Relaxed structures from a DFT study of these cases:
- bulk polar (Pca21) Hf0.5Zr0.5O2; ordered alloy, stress-free
- bulk rock-salt TiN; stress-free
- a shorted capacitor of polar (Pca21) Hf0.5Zr0.5O2 (001) between Ti-ended TiN(111) electrodes; 8 cation planes thick, ordered alloy, rock-salt TiN strained to fit the film, abrupt single-domain model

They can include metastable forms, forms that only their symmetry keeps from distorting, and reference structures, such as a clean host or a free molecule. Many lattices were held, and may come from another functional. Learned potentials proposed many of the starting structures, and made any amorphous part.

A periodic stack of film and electrode (24 Hf, 30 N, 96 O, 40 Ti and 24 Zr atoms), relaxed in r2SCAN+rVV10 with its third lattice vector free:
214
Lattice="5.2453 0 0 0.0046 15.1053 0 0.8846 -7.6845 29.9313" pbc="T T T"
Zr 2.635 12.482 0.045
O 0.849 1.435 0.712
O 3.496 5.868 0.655
O 3.475 0.771 0.807
O 0.88 6.494 0.758
O 3.54 10.91 0.821
O 0.896 11.453 0.751
O 4.112 3.424 1.026
O 1.474 3.855 1.04
O 4.134 8.477 1.106
O 1.494 13.886 1.083
O 4.167 13.538 1.173
O 1.487 8.875 1.258
Hf 0.209 2.461 2.396
Zr 2.833 4.851 2.371
Hf 0.239 12.508 2.442
Zr 2.845 -0.219 2.481
Hf 0.249 7.518 2.472
Zr 2.877 9.858 2.498
O 4.588 0.823 3.247
O 1.939 1.46 3.184
O 4.597 5.838 3.182
O 1.972 6.498 3.214
O 1.998 11.545 3.211
O 4.639 10.867 3.272
O 3.874 3.473 3.631
O 1.239 3.822 3.644
O 3.926 8.479 3.715
O 3.908 13.518 3.721
O 1.251 13.884 3.695
O 1.281 8.86 3.767
Zr 2.522 2.452 4.942
Hf 5.14 4.804 4.934
Hf 5.139 -0.232 4.982
Zr 2.527 7.484 5.003
Hf 5.159 9.835 5.02
Zr 2.533 12.521 5.001
O 3.387 0.752 5.701
O 0.773 1.435 5.727
O 3.404 5.787 5.696
O 0.768 6.469 5.736
O 3.397 10.819 5.725
O 0.782 11.505 5.764
O 1.458 -1.219 6.249
O 4.112 3.43 6.2
O 1.465 3.815 6.203
O 4.107 -1.602 6.264
O 4.107 8.465 6.267
O 1.469 8.844 6.284
Zr 2.85 -0.224 7.513
Hf 0.227 2.458 7.487
Zr 2.845 4.8 7.486
Hf 0.24 7.495 7.518
Zr 2.856 9.854 7.534
Hf 0.242 12.538 7.529
O 1.979 1.473 8.218
O 4.6 5.826 8.25
O 1.98 6.499 8.25
O 4.598 0.785 8.26
O 4.623 10.85 8.271
O 1.995 11.552 8.25
O 3.907 3.445 8.74
O 1.267 3.826 8.746
O 3.915 -1.59 8.801
O 1.272 -1.201 8.794
O 3.924 8.483 8.8
O 1.279 8.857 8.808
Zr 2.531 2.423 10.03
Hf 5.155 4.806 10.002
Zr 2.52 -2.562 10.069
Hf 5.119 -0.239 10.058
Zr 2.536 7.493 10.05
Hf 5.151 9.832 10.054
O 0.736 1.46 10.732
O 3.408 0.772 10.83
O 3.422 5.816 10.769
O 0.794 6.462 10.831
O 3.411 10.831 10.792
O 0.781 11.507 10.78
O 4.103 3.461 11.242
O 1.436 -1.213 11.327
O 1.461 3.822 11.279
O 4.129 8.468 11.345
O 1.485 8.849 11.345
O 4.08 -1.594 11.355
Hf 5.456 2.484 12.512
Zr 2.855 4.811 12.537
Hf 5.479 -2.594 12.565
Hf 5.529 7.507 12.592
Zr 2.896 9.844 12.598
Zr 2.821 -0.273 12.688
O 1.909 1.482 13.145
O 2 11.531 13.325
O 4.617 5.852 13.368
O 1.987 6.471 13.398
O 4.655 10.799 13.354
O 4.492 0.926 13.525
O 3.952 3.471 13.726
O 1.185 -1.212 13.827
O 1.329 3.787 13.813
O 3.984 -1.727 13.869
O 4.005 8.437 13.895
O 1.379 8.869 13.899
Zr 2.609 2.236 14.944
Hf 5.206 4.751 15.036
Zr 2.449 -2.465 15.102
Hf 5.154 9.787 15.131
Hf 4.849 -0.263 15.167
Zr 2.557 7.502 15.175
O 3.837 -3.954 16.022
O 1.009 1.136 15.962
O 1.191 -3.934 16.069
O 3.928 3.617 16.132
O 1.268 6.06 16.075
O 3.906 6.135 16.112
O 1.004 -1.462 16.318
O 1.321 3.529 16.336
O 1.243 8.635 16.428
O 3.914 8.644 16.415
O 3.773 1.155 16.456
O 3.733 -1.49 16.574
Zr 2.261 -0.067 17.228
Hf 5.129 -2.902 17.414
Hf 5.153 2.512 17.422
Zr 2.602 4.855 17.417
Hf 5.239 7.225 17.379
Zr 2.593 9.953 17.536
O 0.798 -4.495 18.657
O 3.454 -3.25 18.683
O 0.882 1.171 18.685
O 3.439 2.849 18.665
O 0.764 -1.668 18.853
O 3.359 -0.164 18.942
Ti 4.268 4.394 19.924
Ti 4.289 -4.705 20.001
Ti 1.729 2.877 19.979
Ti 1.624 5.946 19.968
Ti 4.222 7.411 20.048
Ti 1.579 8.981 20.036
Ti 1.672 -3.187 20.069
Ti 4.244 -1.668 20.114
Ti 1.604 -0.157 20.137
Ti 4.238 1.347 20.072
N 5.169 2.871 21.102
N 2.522 4.401 21.101
N 5.132 5.912 21.074
N 2.47 7.435 21.091
N 2.522 -4.675 21.182
N 5.145 -3.175 21.171
N 2.498 -1.665 21.209
N 5.106 -0.157 21.209
N 2.504 1.365 21.172
N 5.099 8.921 21.15
Ti 3.386 2.891 22.301
Ti 0.757 4.405 22.261
Ti 3.387 5.892 22.291
Ti 0.761 7.412 22.312
Ti 3.362 8.922 22.329
Ti 0.731 -4.67 22.364
Ti 3.393 -3.165 22.39
Ti 0.777 -1.665 22.381
Ti 3.39 -0.142 22.367
Ti 0.775 1.365 22.37
N 4.272 4.394 23.524
N 1.629 5.905 23.541
N 4.252 -4.682 23.601
N 1.633 -3.171 23.608
N 4.26 -1.66 23.616
N 1.632 -0.134 23.632
N 4.271 1.369 23.593
N 1.646 2.878 23.561
N 4.242 7.422 23.554
N 1.62 8.928 23.572
Ti 5.133 -6.19 24.807
Ti 2.509 -4.684 24.839
Ti 5.104 -0.221 24.822
Ti 2.607 1.361 24.814
Ti 5.089 2.955 24.752
Ti 2.507 4.397 24.758
Ti 5.101 5.928 24.771
Ti 2.498 7.419 24.797
Ti 5.13 -3.179 24.867
Ti 2.496 -1.639 24.863
N 3.423 2.881 25.941
N 0.799 4.392 25.942
N 3.356 -6.189 26.015
N 0.78 -4.675 26.03
N 3.389 -0.146 26.05
O 6.012 1.378 26.022
N 3.377 5.89 25.955
N 5.968 7.427 25.997
N 3.399 -3.183 26.078
N 5.986 -1.647 26.052
Ti 4.299 4.353 27.02
Ti 1.639 5.922 27.043
Ti 4.297 -4.737 27.132
Ti 1.651 -3.136 27.117
Ti 1.765 2.881 27.121
Ti 4.17 7.405 27.119
Ti 1.557 -6.176 27.161
Ti 4.265 -1.669 27.162
Ti 1.668 -0.175 27.238
Ti 4.107 1.384 27.239
O 5.203 2.953 28.227
O 2.584 4.436 28.21
O 5.106 -6.337 28.408
O 5.03 5.911 28.43
O 2.34 7.355 28.386
N 2.404 1.41 28.473
Hf 6.001 7.292 29.832
Zr 3.464 -5.29 29.859
Hf 6.069 -2.767 29.895
Zr 3.402 -0.15 29.866
Hf 0.895 2.123 29.883
